Relaxed point defects in Y4Al2O9 (P21/c)

Each is one defect in a periodic cell, named by the atoms that it adds and removes. Nearby atoms may have rearranged, and its site needn't be the most stable one. Unless it was free, the lattice is the bulk crystal's, which may come from another functional.

One O vacancy (Al16O71Y32), relaxed in r2SCAN:
119
Lattice="-3.8337 0 -10.5588 -0.2945 -10.4701 -21.1171 0.2945 -10.4701 21.1171" pbc="T T T"
O -3.088 -10.688 -28.129
Y -3.151 -11.612 -24.136
O -3.076 -13.223 -22.353
O -3.136 -10.41 -22.252
O -2.826 -7.672 -21.485
Y -3.009 -11.806 -20.471
O -1.252 -10.404 -19.997
Al -3.235 -7.102 -19.887
O -2.813 -13.206 -18.676
O -2.706 -7.974 -18.462
Y -1.192 -9.473 -17.879
O -3.071 -10.646 -17.444
Al -3.208 -12.353 -17.187
Y -2.936 -6.524 -16.677
O -1.266 -7.947 -16.02
O -2.68 -12.936 -15.636
Y -1.171 -14.438 -14.94
O -3.03 -15.767 -14.715
O -3.002 -5.303 -14.705
Al -0.628 -8.595 -14.503
O -1.049 -10.278 -14.225
Y -2.908 -11.447 -13.806
O -1.404 -12.937 -13.178
O -1.164 -7.705 -13.041
Y -3.005 -16.724 -12.646
Y -2.945 -6.258 -12.626
O -1.042 -15.511 -12.293
O -1.043 -5.013 -12.246
Al -0.884 -13.847 -11.777
O -2.876 -10.524 -11.688
Y -1.093 -9.13 -11.223
O -3.239 -18.156 -10.814
O -3.17 -7.7 -10.786
O -1.305 -13.289 -10.174
Y -2.93 -11.722 -9.668
Y -2.941 -1.257 -9.654
O -0.994 -10.547 -9.414
Al -2.699 -17.598 -9.256
O -1.035 -7.75 -9.304
Al -2.671 -7.128 -9.214
O -2.828 -15.91 -8.881
O -2.814 -5.427 -8.929
Y -1.076 -14.544 -8.305
Y -1.077 -4.094 -8.295
O -3.171 -13.224 -7.899
O -3.173 -2.78 -7.892
O -3.084 -18.473 -7.781
O -3.094 -7.976 -7.728
Y -0.978 -9.33 -7.536
O -2.805 -10.662 -6.965
O -1.013 -12.96 -6.514
Al -2.653 -12.334 -6.484
O -1.013 -2.515 -6.502
Al -2.651 -1.878 -6.489
O -1.043 -15.753 -6.433
O -1.04 -5.329 -6.417
Y -2.895 -16.989 -6.047
Y -2.887 -6.555 -5.948
O -0.929 -18.486 -5.651
O -0.741 -8.07 -5.668
O -3.046 -12.922 -4.879
O -3.065 -2.422 -4.882
Y -0.961 -14.369 -4.632
Y -0.945 -3.907 -4.622
O -2.776 -15.709 -4.153
Al -1.463 -19.077 -4.063
Al -1.185 -8.614 -4.072
O -2.818 -7.958 -4.063
O -2.77 -5.157 -4.149
O -1.049 -10.278 -3.574
Y -2.849 -11.621 -3.014
O -0.749 -12.962 -2.844
O -0.746 -2.494 -2.845
O -0.832 -18.11 -2.709
O -0.651 -7.717 -2.669
Y -2.743 -6.376 -2.27
Y -2.745 -16.796 -2.184
O -0.991 -15.498 -1.578
O -0.989 -5.059 -1.646
Al -1.137 -3.355 -1.357
Al -1.136 -13.792 -1.344
O -2.784 -13.2 -1.23
O -2.827 -10.39 -1.143
Y -0.914 -19.686 -0.952
Y -0.891 -9.202 -0.894
O -2.518 -7.646 -0.4
O -0.62 -13.211 0.21
O -0.608 -2.778 0.199
Y -2.725 -11.793 0.656
O -0.952 -10.389 1.131
Al -2.964 -7.091 1.198
O -2.81 -15.885 1.654
O -2.818 -5.415 1.655
Y -0.869 -14.69 2.031
Y -0.862 -4.245 2.041
O -2.523 -13.195 2.442
O -2.476 -7.984 2.631
Y -0.927 -9.465 3.234
O -2.805 -10.642 3.676
Al -2.921 -12.351 3.935
O -0.844 -15.607 4.139
O -0.841 -5.191 4.153
Y -2.699 -6.521 4.428
O -1.174 -8.023 5.074
O -2.375 -12.931 5.483
Y -0.868 -14.444 6.18
Al -0.616 -8.592 6.618
O -0.737 -10.296 6.888
Y -2.628 -11.454 7.316
O -1.106 -12.932 7.942
O -1.034 -7.743 8.1
Al -0.596 -13.817 9.361
O -2.582 -10.533 9.432
Y -0.82 -9.146 9.891
O -0.994 -13.267 10.969
O -0.707 -10.535 11.698
O -0.764 -7.731 11.744
Y -0.707 -9.309 13.57
O -0.731 -10.234 17.63
